Relaxed structures from a DFT study of the etch step (*Si)SiF3 + H2O(g) → *SiH + SiF3(OH)(g) (H2O breaking the last Si-Si back bond; once the site has reacted with 2 HF) on Si(110), with one H on each top Si atom

They can include metastable forms, forms that only their symmetry keeps from distorting, and reference structures, such as a clean host or a free molecule. Many lattices were held, and may come from another functional. Learned potentials proposed many of the starting structures, and made any amorphous part.

A slab (2 F, 24 H and 60 Si atoms), relaxed in r2SCAN+rVV10 with the first 24 atoms held:
86
Lattice="11.531 0 0 0 10.8715 0 0 0 22.5" pbc="T T F"
H 0 0.874 6
H 3.844 0.874 6
H 7.687 0.874 6
H 1.922 3.203 6
H 5.766 3.203 6
H 9.609 3.203 6
H 0 6.309 6
H 3.844 6.309 6
H 7.687 6.309 6
H 1.922 8.639 6
H 5.766 8.639 6
H 9.609 8.639 6
Si 0 0 7.214
Si 3.844 0 7.214
Si 7.687 0 7.214
Si 1.922 4.077 7.214
Si 5.766 4.077 7.214
Si 9.609 4.077 7.214
Si 0 5.436 7.214
Si 3.844 5.436 7.214
Si 7.687 5.436 7.214
Si 1.922 9.513 7.214
Si 5.766 9.513 7.214
Si 9.609 9.513 7.214
Si 0.011 1.371 9.116
Si 3.844 1.361 9.13
Si 7.683 1.364 9.123
Si 1.929 2.723 9.124
Si 5.766 2.724 9.141
Si 9.608 2.711 9.123
Si 3.844 6.793 9.132
Si 7.682 6.791 9.13
Si 11.526 6.79 9.122
Si 1.916 8.147 9.12
Si 5.763 8.153 9.124
Si 9.608 8.154 9.125
Si 0.015 0.034 11.039
Si 7.683 0.009 11.038
Si 1.924 4.071 11.049
Si 9.601 4.062 11.041
Si 7.69 5.425 11.049
Si 11.52 5.416 11.027
Si 1.915 9.501 11.035
Si 5.758 9.523 11.03
Si 9.629 9.562 11.007
Si 3.826 10.861 11.041
Si 5.758 4.069 11.084
Si 3.843 5.426 11.05
Si 11.512 6.792 12.917
Si 7.743 6.873 12.889
Si 1.922 8.097 12.922
Si 5.786 8.154 12.931
Si 9.651 8.226 12.911
Si 3.801 1.291 12.997
Si 7.677 1.339 12.978
Si 11.52 1.399 12.963
Si 1.924 2.729 12.981
Si 5.731 2.65 12.981
Si 9.569 2.739 12.985
Si 3.881 6.773 12.971
Si 0.029 0.009 14.842
Si 11.492 5.451 14.832
Si 1.874 9.432 14.823
Si 1.879 4.133 14.871
Si 9.553 4.135 14.882
Si 3.835 5.451 14.924
Si 5.78 9.467 14.862
Si 9.638 9.563 14.85
Si 3.806 10.72 14.881
Si 7.679 10.844 14.883
Si 8.001 5.891 14.978
Si 5.31 3.62 15.086
H 6.643 5.724 15.551
F 4.35 2.628 15.913
H 8.639 6.903 15.859
F 6.601 3.498 16.034
H 11.496 6.336 16.036
H 1.816 8.566 16.04
H 7.664 0.847 16.093
H 0.078 0.852 16.075
H 1.809 3.285 16.095
H 9.553 3.302 16.12
H 3.842 6.32 16.138
H 5.809 8.563 16.052
H 9.711 8.718 16.075
H 3.719 0.535 16.191

A slab (3 F, 25 H and 60 Si atoms), relaxed in r2SCAN+rVV10 with the first 24 atoms held:
88
Lattice="11.531 0 0 0 10.8715 0 0 0 27.5" pbc="T T F"
H 0 0.874 6
H 3.844 0.874 6
H 7.687 0.874 6
H 1.922 3.203 6
H 5.766 3.203 6
H 9.609 3.203 6
H 0 6.309 6
H 3.844 6.309 6
H 7.687 6.309 6
H 1.922 8.639 6
H 5.766 8.639 6
H 9.609 8.639 6
Si 0 0 7.214
Si 3.844 0 7.214
Si 7.687 0 7.214
Si 1.922 4.077 7.214
Si 5.766 4.077 7.214
Si 9.609 4.077 7.214
Si 0 5.436 7.214
Si 3.844 5.436 7.214
Si 7.687 5.436 7.214
Si 1.922 9.513 7.214
Si 5.766 9.513 7.214
Si 9.609 9.513 7.214
Si 0.01 1.389 9.1
Si 3.854 1.367 9.127
Si 7.676 1.369 9.125
Si 1.939 2.721 9.118
Si 9.601 2.713 9.113
Si 0.001 6.788 9.116
Si 3.853 6.775 9.144
Si 7.671 6.785 9.123
Si 1.925 8.14 9.117
Si 9.606 8.144 9.111
Si 5.759 8.153 9.124
Si 5.766 2.741 9.194
Si 3.832 0.002 11.034
Si 7.68 0.006 11.032
Si 0.012 0.054 11.01
Si 9.595 4.06 11.028
Si 0.005 5.385 10.997
Si 7.684 5.428 11.045
Si 1.904 9.536 11.001
Si 5.755 9.528 11.028
Si 9.634 9.575 10.967
Si 1.937 4.051 11.051
Si 3.847 5.419 11.082
Si 5.765 4.056 11.211
Si 7.76 6.925 12.835
Si 9.695 8.189 12.817
Si 0.004 6.77 12.859
Si 3.835 6.843 12.94
Si 1.891 8.149 12.876
Si 5.777 8.178 12.937
Si 3.802 1.272 13.014
Si 7.716 1.28 13.01
Si 11.526 1.387 12.952
Si 1.935 2.725 12.998
Si 9.585 2.716 12.955
Si 5.75 2.585 13.165
H 6.49 4.894 14.378
Si 7.747 5.602 14.712
Si 9.554 4.133 14.82
Si 11.464 5.465 14.79
Si 1.841 9.445 14.808
Si 9.699 9.409 14.779
Si 11.524 10.859 14.824
Si 1.851 4.15 14.872
Si 5.789 9.469 14.893
Si 3.782 10.706 14.889
Si 7.795 10.712 14.876
Si 3.514 5.804 15.01
Si 5.646 2.848 15.554
H 4.818 5.415 15.589
H 2.98 6.844 15.929
H 7.563 6.361 15.976
H 11.467 6.356 15.989
H 9.754 8.489 15.956
H 1.718 8.6 16.029
H 8.064 0.644 16.098
H 3.611 0.65 16.119
H 11.513 0.817 16.066
H 1.732 3.334 16.11
H 9.524 3.318 16.069
H 5.783 8.528 16.055
F 5.914 1.403 16.163
F 4.206 3.137 16.155
F 6.645 3.716 16.435

A slab (3 F, 27 H, 1 O and 60 Si atoms), relaxed in r2SCAN+rVV10 with the first 24 atoms held:
91
Lattice="11.531 0 0 0 10.8715 0 0 0 27.5" pbc="T T F"
H 0 0.874 6
H 3.844 0.874 6
H 7.687 0.874 6
H 1.922 3.203 6
H 5.766 3.203 6
H 9.609 3.203 6
H 0 6.309 6
H 3.844 6.309 6
H 7.687 6.309 6
H 1.922 8.639 6
H 5.766 8.639 6
H 9.609 8.639 6
Si 0 0 7.214
Si 3.844 0 7.214
Si 7.687 0 7.214
Si 1.922 4.077 7.214
Si 5.766 4.077 7.214
Si 9.609 4.077 7.214
Si 0 5.436 7.214
Si 3.844 5.436 7.214
Si 7.687 5.436 7.214
Si 1.922 9.513 7.214
Si 5.766 9.513 7.214
Si 9.609 9.513 7.214
Si 3.856 1.37 9.126
Si 7.678 1.368 9.125
Si 11.523 1.387 9.102
Si 1.931 2.713 9.113
Si 9.594 2.72 9.117
Si 0.001 6.788 9.116
Si 3.858 6.785 9.123
Si 7.677 6.777 9.142
Si 1.926 8.146 9.113
Si 9.606 8.141 9.118
Si 5.77 8.153 9.125
Si 5.767 2.741 9.196
Si 3.853 0.011 11.036
Si 7.699 0.002 11.029
Si 11.52 0.053 11.014
Si 1.934 4.057 11.029
Si 9.595 4.05 11.048
Si 3.844 5.427 11.044
Si 11.527 5.385 10.997
Si 5.774 9.528 11.029
Si 9.628 9.537 11.002
Si 1.899 9.577 10.97
Si 7.685 5.419 11.079
Si 5.766 4.058 11.214
Si 3.769 6.922 12.834
Si 1.837 8.193 12.82
Si 7.699 6.846 12.932
Si 11.527 6.774 12.856
Si 5.752 8.174 12.935
Si 9.641 8.154 12.879
Si 3.818 1.287 13.017
Si 7.734 1.269 13.007
Si 0.006 1.378 12.961
Si 1.943 2.716 12.959
Si 9.602 2.722 12.992
Si 5.792 2.586 13.172
H 5.014 4.862 14.356
Si 3.775 5.593 14.707
Si 1.964 4.134 14.823
Si 0.06 5.473 14.787
Si 1.826 9.411 14.784
Si 9.685 9.441 14.817
Si -0.001 10.86 14.844
Si 9.681 4.15 14.861
Si 5.738 9.467 14.889
Si 3.733 10.711 14.878
Si 7.744 10.7 14.874
Si 7.998 5.783 14.989
H 6.682 5.356 15.513
Si 5.892 2.85 15.568
H 8.482 6.812 15.948
H 3.986 6.347 15.971
H 0.054 6.36 15.988
H 1.782 8.486 15.956
H 9.788 8.587 16.033
H 3.471 0.643 16.1
H 7.912 0.645 16.101
H 0.007 0.82 16.082
H 1.99 3.32 16.073
H 9.813 3.335 16.098
H 5.75 8.535 16.057
F 5.617 1.405 16.174
F 7.322 3.128 16.221
F 4.889 3.719 16.442
H 8.569 2.189 17.671
O 9.219 1.698 18.186
H 8.694 1.2 18.82

A slab (3 F, 27 H, 1 O and 60 Si atoms), relaxed in r2SCAN+rVV10 with the first 24 atoms held:
91
Lattice="11.531 0 0 0 10.8715 0 0 0 27.5" pbc="T T F"
H 0 0.874 6
H 3.844 0.874 6
H 7.687 0.874 6
H 1.922 3.203 6
H 5.766 3.203 6
H 9.609 3.203 6
H 0 6.309 6
H 3.844 6.309 6
H 7.687 6.309 6
H 1.922 8.639 6
H 5.766 8.639 6
H 9.609 8.639 6
Si 0 0 7.214
Si 3.844 0 7.214
Si 7.687 0 7.214
Si 1.922 4.077 7.214
Si 5.766 4.077 7.214
Si 9.609 4.077 7.214
Si 0 5.436 7.214
Si 3.844 5.436 7.214
Si 7.687 5.436 7.214
Si 1.922 9.513 7.214
Si 5.766 9.513 7.214
Si 9.609 9.513 7.214
Si 0.002 1.367 9.121
Si 3.845 1.359 9.125
Si 7.686 1.359 9.125
Si 1.926 2.72 9.126
Si 5.765 2.718 9.122
Si 9.607 2.718 9.125
Si 0 6.794 9.123
Si 3.845 6.793 9.134
Si 7.687 6.794 9.132
Si 1.921 8.15 9.123
Si 9.611 8.15 9.123
Si 5.765 8.151 9.125
Si 0.002 0.008 11.034
Si 1.926 4.083 11.041
Si 5.766 4.08 11.036
Si 9.607 4.083 11.039
Si 0.001 5.436 11.04
Si 1.916 9.513 11.034
Si 5.764 9.504 11.046
Si 9.619 9.516 11.033
Si 3.842 10.861 11.036
Si 7.689 10.858 11.034
Si 3.846 5.44 11.062
Si 7.686 5.439 11.058
Si 7.692 1.349 12.945
Si 0.003 1.378 12.943
Si 5.761 2.678 12.914
Si 9.602 2.719 12.949
Si 9.619 8.161 12.948
Si 3.837 1.341 12.952
Si 1.933 2.721 12.951
Si 0.002 6.79 12.96
Si 3.842 6.8 12.985
Si 7.694 6.808 12.974
Si 1.918 8.159 12.952
Si 5.766 8.158 12.977
H 5.768 3.529 14.134
Si 0.004 0.023 14.849
Si 7.696 10.844 14.846
Si 1.911 4.06 14.872
Si 9.622 4.07 14.861
Si 0.005 5.396 14.853
Si 1.905 9.531 14.859
Si 5.757 9.526 14.887
Si 9.635 9.531 14.858
Si 3.83 10.862 14.873
Si 3.617 5.634 15.015
Si 7.917 5.646 15
H 4.877 5.022 15.478
H 6.659 5.03 15.456
H 3.212 6.637 16.039
H 8.326 6.647 16.025
H 7.747 0.849 16.067
H 0.002 0.888 16.068
H 3.808 0.871 16.077
H 1.891 3.189 16.084
H 9.622 3.202 16.079
H 0.004 6.255 16.076
H 5.772 8.646 16.095
H 1.865 8.683 16.087
H 9.659 8.69 16.09
H 6.613 2.105 16.658
O 5.833 2.667 16.75
F 4.008 3.922 18.021
Si 5.513 3.487 18.086
F 6.386 4.786 18.236
F 5.734 2.629 19.384

A slab (3 F, 27 H, 1 O and 60 Si atoms), relaxed in r2SCAN+rVV10 with the first 24 atoms held:
91
Lattice="11.531 0 0 0 10.8715 0 0 0 27.5" pbc="T T F"
H 0 0.874 6
H 3.844 0.874 6
H 7.687 0.874 6
H 1.922 3.203 6
H 5.766 3.203 6
H 9.609 3.203 6
H 0 6.309 6
H 3.844 6.309 6
H 7.687 6.309 6
H 1.922 8.639 6
H 5.766 8.639 6
H 9.609 8.639 6
Si 0 0 7.214
Si 3.844 0 7.214
Si 7.687 0 7.214
Si 1.922 4.077 7.214
Si 5.766 4.077 7.214
Si 9.609 4.077 7.214
Si 0 5.436 7.214
Si 3.844 5.436 7.214
Si 7.687 5.436 7.214
Si 1.922 9.513 7.214
Si 5.766 9.513 7.214
Si 9.609 9.513 7.214
Si 3.86 1.369 9.126
Si 7.67 1.372 9.125
Si 11.528 1.389 9.099
Si 1.936 2.713 9.115
Si 9.593 2.714 9.115
Si 0 6.792 9.106
Si 3.86 6.778 9.133
Si 7.673 6.774 9.143
Si 1.93 8.143 9.111
Si 9.601 8.144 9.116
Si 5.769 8.154 9.125
Si 5.764 2.746 9.202
Si 3.852 0.025 11.046
Si 7.684 0.024 11.043
Si -0.001 0.056 11.01
Si 1.938 4.048 11.041
Si 9.595 4.046 11.041
Si -0.001 5.375 10.969
Si 5.768 9.533 11.029
Si 1.915 9.581 10.961
Si 9.616 9.57 10.979
Si 3.85 5.409 11.055
Si 7.677 5.4 11.07
Si 5.761 4.032 11.245
Si 11.526 6.82 12.772
Si 1.868 8.182 12.796
Si 9.637 8.167 12.824
Si 7.711 6.841 12.906
Si 3.788 6.876 12.866
Si 5.761 8.149 12.915
Si 3.822 1.282 13.04
Si 7.715 1.306 13.026
Si 0.017 1.393 12.95
Si 1.947 2.733 12.995
Si 9.609 2.726 12.994
Si 5.769 2.607 13.262
Si 0.038 5.578 14.702
Si 1.876 4.197 14.84
Si 9.718 4.211 14.817
H 4.972 4.959 14.8
Si 3.675 5.669 14.838
Si 1.838 9.381 14.769
Si 9.721 9.422 14.777
Si 7.757 10.643 14.826
Si 0.025 10.85 14.809
Si 5.751 9.417 14.876
Si 3.757 10.658 14.881
Si 8.025 5.81 14.973
H 6.749 5.35 15.545
F 3.892 2.771 15.689
Si 5.517 2.84 15.709
H 0.001 6.461 15.908
H 8.523 6.849 15.913
H 1.747 8.47 15.947
O 7.52 2.875 15.986
H 3.674 6.564 16.028
H 5.796 8.484 16.043
H 9.819 8.574 15.997
H 7.952 0.484 16.139
H 0.02 0.79 16.065
H 7.826 1.941 16.092
H 1.653 3.471 16.118
H 9.943 3.461 16.091
H 3.555 0.472 16.176
F 5.691 1.399 16.419
H 7.696 3.338 16.818
F 5.584 3.946 16.881

A slab (3 F, 27 H, 1 O and 60 Si atoms), relaxed in r2SCAN+rVV10 with the first 24 atoms held:
91
Lattice="11.531 0 0 0 10.8715 0 0 0 27.5" pbc="T T F"
H 0 0.874 6
H 3.844 0.874 6
H 7.687 0.874 6
H 1.922 3.203 6
H 5.766 3.203 6
H 9.609 3.203 6
H 0 6.309 6
H 3.844 6.309 6
H 7.687 6.309 6
H 1.922 8.639 6
H 5.766 8.639 6
H 9.609 8.639 6
Si 0 0 7.214
Si 3.844 0 7.214
Si 7.687 0 7.214
Si 1.922 4.077 7.214
Si 5.766 4.077 7.214
Si 9.609 4.077 7.214
Si 0 5.436 7.214
Si 3.844 5.436 7.214
Si 7.687 5.436 7.214
Si 1.922 9.513 7.214
Si 5.766 9.513 7.214
Si 9.609 9.513 7.214
Si 3.861 1.369 9.129
Si 7.667 1.371 9.125
Si 11.529 1.389 9.098
Si 1.936 2.714 9.117
Si 9.592 2.709 9.105
Si 0.002 6.794 9.107
Si 3.862 6.776 9.134
Si 7.672 6.775 9.142
Si 1.933 8.143 9.111
Si 9.601 8.143 9.116
Si 5.768 8.155 9.126
Si 5.762 2.748 9.208
Si 7.683 0.022 11.042
Si 0.001 0.052 11.005
Si 1.94 4.048 11.045
Si 9.595 4.047 11.022
Si 0 5.374 10.971
Si 5.766 9.533 11.03
Si 1.917 9.584 10.958
Si 9.616 9.567 10.981
Si 3.855 0.032 11.056
Si 3.854 5.409 11.057
Si 7.672 5.395 11.065
Si 5.761 4.024 11.263
Si 11.518 6.817 12.778
Si 1.857 8.185 12.79
Si 9.631 8.169 12.832
Si 0.03 1.382 12.948
Si 7.702 6.845 12.893
Si 3.775 6.884 12.86
Si 5.751 8.155 12.92
Si 7.711 1.303 13.025
Si 1.955 2.732 13.001
Si 9.616 2.702 12.951
Si 3.837 1.29 13.057
Si 5.787 2.619 13.309
Si 9.743 4.203 14.744
H 4.982 4.946 14.695
Si 0.058 5.58 14.718
Si 3.698 5.664 14.82
Si 1.835 9.374 14.766
Si 9.708 9.425 14.784
Si 7.752 10.659 14.835
Si 0.022 10.844 14.812
Si 1.896 4.191 14.853
Si 8.025 5.797 14.947
Si 5.75 9.424 14.883
Si 3.75 10.655 14.889
H 6.764 5.289 15.52
F 3.889 2.728 15.631
Si 5.517 2.841 15.793
H 11.496 6.447 15.93
H 8.536 6.792 15.925
H 1.743 8.453 15.937
H 9.865 3.418 16.019
H 3.746 6.54 16.022
H 5.807 8.488 16.046
H 9.802 8.571 16
H 7.946 0.504 16.139
H 0.02 0.79 16.063
H 1.671 3.473 16.134
H 7.978 3.586 16.083
H 3.531 0.45 16.19
H 7.831 1.997 16.179
O 7.382 2.857 16.332
F 5.636 1.384 16.477
F 5.411 4.036 16.859

A slab (3 F, 27 H, 1 O and 60 Si atoms), relaxed in r2SCAN+rVV10 with the first 24 atoms held:
91
Lattice="11.531 0 0 0 10.8715 0 0 0 27.5" pbc="T T F"
H 0 0.874 6
H 3.844 0.874 6
H 7.687 0.874 6
H 1.922 3.203 6
H 5.766 3.203 6
H 9.609 3.203 6
H 0 6.309 6
H 3.844 6.309 6
H 7.687 6.309 6
H 1.922 8.639 6
H 5.766 8.639 6
H 9.609 8.639 6
Si 0 0 7.214
Si 3.844 0 7.214
Si 7.687 0 7.214
Si 1.922 4.077 7.214
Si 5.766 4.077 7.214
Si 9.609 4.077 7.214
Si 0 5.436 7.214
Si 3.844 5.436 7.214
Si 7.687 5.436 7.214
Si 1.922 9.513 7.214
Si 5.766 9.513 7.214
Si 9.609 9.513 7.214
Si 0.009 1.388 9.101
Si 3.853 1.367 9.128
Si 7.676 1.37 9.123
Si 1.939 2.721 9.119
Si 9.601 2.713 9.113
Si 0.001 6.788 9.116
Si 3.853 6.776 9.143
Si 7.672 6.785 9.123
Si 1.925 8.141 9.117
Si 9.606 8.144 9.113
Si 5.759 8.153 9.125
Si 5.765 2.741 9.195
Si 3.832 0.003 11.035
Si 7.679 0.007 11.029
Si 0.012 0.053 11.011
Si 9.597 4.06 11.028
Si 0.006 5.385 10.998
Si 7.686 5.428 11.044
Si 1.903 9.535 11.002
Si 5.755 9.528 11.029
Si 9.633 9.575 10.971
Si 1.938 4.05 11.051
Si 3.846 5.42 11.082
Si 5.765 4.059 11.21
Si 7.76 6.924 12.835
Si 9.695 8.188 12.822
Si 0.004 6.769 12.861
Si 3.834 6.843 12.941
Si 1.891 8.15 12.879
Si 5.777 8.176 12.938
Si 3.799 1.272 13.017
Si 7.717 1.284 13.004
Si 11.526 1.384 12.954
Si 1.932 2.726 12.999
Si 9.588 2.717 12.956
Si 5.749 2.584 13.163
H 6.499 4.884 14.376
Si 7.753 5.598 14.708
Si 9.557 4.127 14.826
Si 11.461 5.468 14.793
Si 1.839 9.444 14.813
Si 9.7 9.41 14.784
Si 11.524 10.861 14.831
Si 1.845 4.151 14.874
Si 5.79 9.47 14.892
Si 3.782 10.703 14.889
Si 7.796 10.712 14.863
Si 3.517 5.795 15.006
Si 5.625 2.853 15.553
H 4.823 5.382 15.564
H 3.01 6.833 15.942
H 7.563 6.357 15.972
H 11.467 6.359 15.991
H 9.739 8.508 15.974
H 1.723 8.594 16.031
H 3.621 0.644 16.121
H 8.077 0.649 16.077
H 11.512 0.822 16.069
F 4.176 3.106 16.146
H 1.724 3.337 16.113
H 9.521 3.311 16.075
H 5.788 8.534 16.057
F 5.936 1.424 16.186
F 6.592 3.746 16.459
H 7.843 2.805 18.005
H 7.728 1.312 18.216
O 8.298 2.062 18.416

A slab (26 H and 59 Si atoms), relaxed in r2SCAN+rVV10 with the first 24 atoms held:
85
Lattice="11.531 0 0 0 10.8715 0 0 0 27.5" pbc="T T F"
H 0 0.874 6
H 3.844 0.874 6
H 7.687 0.874 6
H 1.922 3.203 6
H 5.766 3.203 6
H 9.609 3.203 6
H 0 6.309 6
H 3.844 6.309 6
H 7.687 6.309 6
H 1.922 8.639 6
H 5.766 8.639 6
H 9.609 8.639 6
Si 0 0 7.214
Si 3.844 0 7.214
Si 7.687 0 7.214
Si 1.922 4.077 7.214
Si 5.766 4.077 7.214
Si 9.609 4.077 7.214
Si 0 5.436 7.214
Si 3.844 5.436 7.214
Si 7.687 5.436 7.214
Si 1.922 9.513 7.214
Si 5.766 9.513 7.214
Si 9.609 9.513 7.214
Si 0 1.365 9.121
Si 3.845 1.36 9.124
Si 7.686 1.359 9.124
Si 1.923 2.719 9.125
Si 5.765 2.719 9.124
Si 9.607 2.719 9.125
Si 0 6.794 9.123
Si 3.844 6.793 9.133
Si 7.687 6.793 9.133
Si 1.921 8.15 9.123
Si 5.765 8.149 9.124
Si 9.61 8.15 9.123
Si 0 0.005 11.033
Si 1.923 4.083 11.038
Si 5.765 4.081 11.04
Si 9.607 4.083 11.038
Si 0 5.439 11.041
Si 1.915 9.513 11.035
Si 5.766 9.501 11.043
Si 9.616 9.513 11.034
Si 3.843 10.857 11.031
Si 7.688 10.858 11.031
Si 3.844 5.437 11.06
Si 7.686 5.438 11.06
Si 3.838 1.339 12.945
Si 7.693 1.34 12.945
Si -0.001 1.375 12.942
Si 1.931 2.715 12.944
Si 5.765 2.672 12.915
Si 9.599 2.716 12.944
Si -0.001 6.798 12.958
Si 3.841 6.799 12.981
Si 7.69 6.802 12.98
Si 1.918 8.162 12.955
Si 5.765 8.153 12.975
Si 9.612 8.165 12.956
H 5.765 3.505 14.151
Si 0 0.021 14.849
Si 11.529 5.398 14.843
Si 1.903 4.061 14.857
Si 9.624 4.063 14.858
Si 1.908 9.539 14.862
Si 5.766 9.526 14.876
Si 9.622 9.541 14.863
Si 3.841 10.863 14.866
Si 7.69 10.865 14.867
Si 3.609 5.634 15.009
Si 7.918 5.637 15.008
H 4.858 5.026 15.51
H 6.668 5.027 15.504
H 3.18 6.642 16.021
H 8.345 6.642 16.023
H 0.001 0.89 16.065
H 3.844 0.882 16.067
H 7.685 0.884 16.067
H 1.884 3.198 16.077
H 9.642 3.2 16.077
H -0.001 6.255 16.068
H 5.767 8.649 16.087
H 1.872 8.692 16.089
H 9.656 8.692 16.089
